Relaxed structures: Fm-3m KF(100) on Fm-3m ZrO2(111)

5 cells of KF(100) on 6 of ZrO2(111), with [011] along [10-1]; the film is strained by +0.1% and −3.7% in the plane and +0.8% along its normal. The learned potential PET-MAD placed the film on the substrate, for up to three pairs of terminations. DFT then relaxed up to 6 Å on each side of the interface, with the rest of the substrate held and the rest of the film rigid, and the same atoms of each slab alone.

The interface (35 F, 35 K, 84 O and 42 Zr atoms), relaxed in r2SCAN+rVV10:
196
Lattice="3.5926 0 0 0 18.6677 0 0 0 51.2" pbc="T T F"
O 0.003 2.074 6.62
O 1.799 5.186 6.62
O 0.003 8.297 6.62
O 1.799 11.408 6.62
O 0.003 14.52 6.62
O 1.799 17.631 6.62
Zr 1.795 3.103 7.414
Zr 3.591 6.214 7.414
Zr 1.795 9.326 7.414
Zr 3.591 12.437 7.414
Zr 1.795 15.548 7.414
Zr 3.591 18.66 7.414
O 1.798 1.035 8.154
O 0.002 4.146 8.154
O 1.798 7.258 8.154
O 0.002 10.369 8.154
O 1.798 13.48 8.154
O 0.002 16.591 8.154
O 1.797 3.109 9.561
O 0.001 6.221 9.561
O 1.797 9.332 9.561
O 0.001 12.443 9.561
O 1.797 15.554 9.561
O 0.001 18.666 9.561
Zr 1.792 1.035 10.307
Zr 3.588 4.146 10.307
Zr 1.792 7.257 10.307
Zr 3.588 10.369 10.307
Zr 1.792 13.48 10.307
Zr 3.588 16.591 10.307
O 0.001 2.072 11.036
O 1.797 5.184 11.036
O 0.001 8.295 11.036
O 1.797 11.406 11.036
O 0.001 14.518 11.036
O 1.797 17.629 11.036
O 1.796 1.037 12.506
O 0 4.148 12.506
O 1.796 7.26 12.506
O 0 10.371 12.506
O 1.796 13.482 12.506
O 0 16.593 12.506
Zr 0 2.074 13.239
Zr 1.796 5.186 13.239
Zr 0 8.297 13.239
Zr 1.796 11.408 13.239
Zr 0 14.519 13.239
Zr 1.796 17.631 13.239
O 0 0 13.972
O 1.796 3.111 13.972
O 0 6.223 13.972
O 1.796 9.334 13.972
O 0 12.445 13.972
O 1.796 15.556 13.972
O 0 2.074 15.439
O 1.796 5.186 15.439
O 0 8.297 15.439
O 1.796 11.408 15.439
O 0 14.519 15.439
O 1.796 17.631 15.439
Zr 0 0 16.172
Zr 1.796 3.111 16.172
Zr 0 6.223 16.172
Zr 1.796 9.334 16.172
Zr 0 12.445 16.172
Zr 1.796 15.556 16.172
O 1.796 1.037 16.906
O 0 4.148 16.906
O 1.796 7.26 16.906
O 0 10.371 16.906
O 1.796 13.482 16.906
O 0 16.593 16.906
O 0 0 18.372
O 1.796 3.111 18.372
O 0 6.223 18.372
O 1.796 9.334 18.372
O 0 12.445 18.372
O 1.796 15.556 18.372
Zr 1.796 1.037 19.106
Zr 0 4.148 19.106
Zr 1.796 7.26 19.106
Zr 0 10.371 19.106
Zr 1.796 13.482 19.106
Zr 0 16.593 19.106
O 0 2.074 19.839
O 1.796 5.186 19.839
O 0 8.297 19.839
O 1.796 11.408 19.839
O 0 14.519 19.839
O 1.796 17.631 19.839
O 1.796 0.987 21.26
O 1.797 7.205 21.286
O 1.796 13.437 21.291
O 0 16.638 21.32
O 0 4.242 21.383
O 0.001 10.426 21.36
Zr 3.592 2.067 22.038
Zr 1.797 5.245 22.036
Zr 3.591 14.514 22.03
Zr 1.797 17.644 22.002
Zr 0.002 8.346 22.103
Zr 1.797 11.396 22.071
O 1.795 2.994 22.722
O 1.794 15.512 22.711
O 0.001 0.064 22.805
O 1.798 9.246 22.765
O 0 12.52 22.84
O 0.002 6.387 22.924
O 1.8 5.03 24.116
O 1.798 17.58 24.123
O 3.592 2.148 24.246
O 1.798 11.334 24.194
O 3.59 14.681 24.212
O 0.002 8.539 24.537
Zr 1.794 3.097 24.886
Zr 3.589 12.511 24.948
Zr 1.792 15.617 24.873
Zr 3.592 18.647 24.921
Zr 3.591 6.158 25.001
Zr 1.803 9.459 25.235
O 1.793 0.942 25.688
O 1.792 13.54 25.68
O 0.007 4.185 25.821
O 1.796 6.981 25.758
O 0.007 16.712 25.79
O 0.003 10.759 25.938
F 1.817 9.224 27.314
K 0.084 7.303 28.331
K 0.101 11.185 28.507
K 0.091 14.875 28.514
K 0.088 3.684 28.585
K 0.098 18.594 28.561
F 1.892 1.846 28.717
F 1.883 5.612 28.738
F 1.884 16.694 28.706
F 1.899 12.915 28.766
F 0.09 7.524 31.08
F 0.09 11.054 31.193
K 1.887 1.821 31.263
F 0.09 3.733 31.311
K 1.886 5.558 31.255
K 1.887 13.031 31.278
F 0.091 14.85 31.28
K 1.888 16.748 31.255
F 0.091 18.618 31.276
K 1.886 9.279 31.358
F 1.888 1.82 33.925
K 0.091 3.687 33.925
F 1.888 5.554 33.925
K 0.091 7.42 33.925
F 1.888 9.287 33.925
K 0.091 11.154 33.925
F 1.888 13.021 33.925
K 0.091 14.887 33.925
F 1.888 16.754 33.925
K 0.091 18.621 33.925
K 1.888 1.82 36.586
F 0.091 3.687 36.586
K 1.888 5.554 36.586
F 0.091 7.42 36.586
K 1.888 9.287 36.586
F 0.091 11.154 36.586
K 1.888 13.021 36.586
F 0.091 14.887 36.586
K 1.888 16.754 36.586
F 0.091 18.621 36.586
F 1.888 1.82 39.246
K 0.091 3.687 39.246
F 1.888 5.554 39.246
K 0.091 7.42 39.246
F 1.888 9.287 39.246
K 0.091 11.154 39.246
F 1.888 13.021 39.246
K 0.091 14.887 39.246
F 1.888 16.754 39.246
K 0.091 18.621 39.246
K 1.897 1.827 41.908
F 0.097 3.692 41.918
K 1.897 5.561 41.908
F 0.097 7.426 41.918
K 1.897 9.294 41.908
F 0.097 11.16 41.918
K 1.897 13.028 41.908
F 0.097 14.893 41.918
K 1.897 16.761 41.908
F 0.097 18.627 41.918
F 1.888 1.819 44.55
F 1.888 5.552 44.55
F 1.888 9.286 44.55
F 1.888 13.019 44.55
F 1.888 16.753 44.55
K 0.092 3.686 44.573
K 0.092 7.42 44.573
K 0.092 11.153 44.573
K 0.092 14.887 44.573
K 0.092 18.62 44.573

The strained slab of Fm-3m KF(100) alone (35 F and 35 K atoms), relaxed in r2SCAN+rVV10:
70
Lattice="3.5926 0 0 0 18.6677 0 0 0 30.24" pbc="T T F"
K 0.092 3.686 7.139
K 0.092 7.425 7.128
K 0.092 11.153 7.13
K 0.092 14.889 7.133
K 0.092 18.622 7.13
F 1.888 1.819 7.158
F 1.888 5.555 7.154
F 1.889 9.288 7.161
F 1.887 13.018 7.15
F 1.888 16.754 7.156
K 1.888 1.82 9.805
F 0.091 3.689 9.796
K 1.889 5.556 9.805
F 0.091 7.422 9.794
K 1.888 9.287 9.808
F 0.091 11.156 9.794
K 1.888 13.021 9.804
F 0.091 14.889 9.794
K 1.888 16.755 9.805
F 0.091 18.622 9.796
F 1.889 1.819 12.464
K 0.093 3.686 12.464
F 1.889 5.553 12.464
K 0.093 7.42 12.464
F 1.889 9.287 12.464
K 0.093 11.153 12.464
F 1.889 13.02 12.464
K 0.093 14.887 12.464
F 1.889 16.754 12.464
K 0.093 18.62 12.464
K 1.889 1.819 15.124
F 0.093 3.686 15.124
K 1.889 5.553 15.124
F 0.093 7.42 15.124
K 1.889 9.287 15.124
F 0.093 11.153 15.124
K 1.889 13.02 15.124
F 0.093 14.887 15.124
K 1.889 16.754 15.124
F 0.093 18.62 15.124
F 1.889 1.819 17.785
K 0.093 3.686 17.785
F 1.889 5.553 17.785
K 0.093 7.42 17.785
F 1.889 9.287 17.785
K 0.093 11.153 17.785
F 1.889 13.02 17.785
K 0.093 14.887 17.785
F 1.889 16.754 17.785
K 0.093 18.62 17.785
K 1.899 1.826 20.447
K 1.899 5.56 20.447
K 1.899 9.294 20.447
K 1.899 13.027 20.447
K 1.899 16.761 20.447
F 0.099 3.692 20.457
F 0.099 7.426 20.457
F 0.099 11.159 20.457
F 0.099 14.893 20.457
F 0.099 18.626 20.457
F 1.89 1.818 23.088
K 0.094 3.686 23.112
F 1.89 5.552 23.088
K 0.094 7.419 23.112
F 1.89 9.285 23.088
K 0.094 11.153 23.112
F 1.89 13.019 23.088
K 0.094 14.886 23.112
F 1.89 16.752 23.088
K 0.094 18.62 23.112
